Relaxed surfaces of BaRuO3 (P63/mmc)

Miller indices refer to the conventional cell with roughly a = 5.8 Å, c = 9.6 Å. A slab's termination, or an adsorbate's site, needn't be the most stable one. Unless it was free, the lattice is the bulk crystal's, which may come from another functional.

A (10-10) slab with Cl added as an adsorbate (Ba8ClO24Ru8, net moment 0.9 μB), relaxed in RPBE with the first 24 atoms held:
41
Lattice="5.85 0 0 0 9.6678 0 0 0 25.9325" pbc="T T F"
O 2.925 4.67 6.958
Ba 0 5.126 6.973
O 1.578 7.163 7.632
O 4.272 7.163 7.632
O 0 2.571 8.409
Ru 2.925 5.931 8.408
Ru 2.925 8.462 8.425
Ba 2.925 2.473 8.471
O 1.518 0.066 8.951
O 4.332 0.066 8.951
O 1.445 4.886 9.374
O 4.405 4.886 9.374
Ru 0 1.073 9.83
O 2.925 7.348 10.004
Ru 0 3.669 10.109
Ba 0 7.272 10.059
O 1.346 2.302 10.74
O 4.504 2.302 10.74
O 0 9.51 11.509
Ba 2.925 0.093 11.658
Ba 2.925 4.928 11.775
O 0 4.677 11.923
O 1.345 7.136 12.693
O 4.505 7.136 12.693
Ru 0 8.499 13.329
Ba 0 2.452 13.4
O 2.925 2.493 13.48
Ru 0 5.903 13.576
O 1.43 0.06 14.057
O 4.42 0.06 14.058
O 1.496 4.848 14.366
O 4.353 4.849 14.365
Ru 2.925 1.093 15.016
O 0 7.398 14.988
Ru 2.925 3.695 15.107
Ba 2.925 7.219 15.115
O 1.596 2.327 15.787
O 4.253 2.328 15.788
O 2.925 9.527 16.465
Ba -0.001 0.364 16.556
Cl 2.924 4.928 17.222

A (10-10) slab with N added as an adsorbate (Ba8NO24Ru8, net moment 1 μB), relaxed in RPBE with the first 24 atoms held:
41
Lattice="5.85 0 0 0 9.6678 0 0 0 25.9325" pbc="T T F"
O 2.925 4.67 6.958
Ba 0 5.126 6.973
O 1.578 7.163 7.632
O 4.272 7.163 7.632
O 0 2.571 8.409
Ru 2.925 5.931 8.408
Ru 2.925 8.462 8.425
Ba 2.925 2.473 8.471
O 1.518 0.066 8.951
O 4.332 0.066 8.951
O 1.445 4.886 9.374
O 4.405 4.886 9.374
Ru 0 1.073 9.83
O 2.925 7.348 10.004
Ru 0 3.669 10.109
Ba 0 7.272 10.059
O 1.346 2.302 10.74
O 4.504 2.302 10.74
O 0 9.51 11.509
Ba 2.925 0.093 11.658
Ba 2.925 4.928 11.775
O 0 4.677 11.923
O 1.345 7.136 12.693
O 4.505 7.136 12.693
Ru 0 8.481 13.347
O 2.924 2.257 13.432
Ba 0 2.471 13.403
Ru 0 5.897 13.561
O 1.432 9.659 14.106
O 4.417 9.66 14.105
O 1.572 4.793 14.274
O 4.28 4.792 14.274
Ru 2.926 1.049 14.959
O 0 7.339 15.009
Ba 2.926 7.268 15.018
Ru 2.926 3.876 15.449
O 1.641 2.325 15.778
O 4.211 2.325 15.777
Ba 0.001 0.322 16.514
O 2.925 9.495 16.487
N 2.926 4.73 16.839
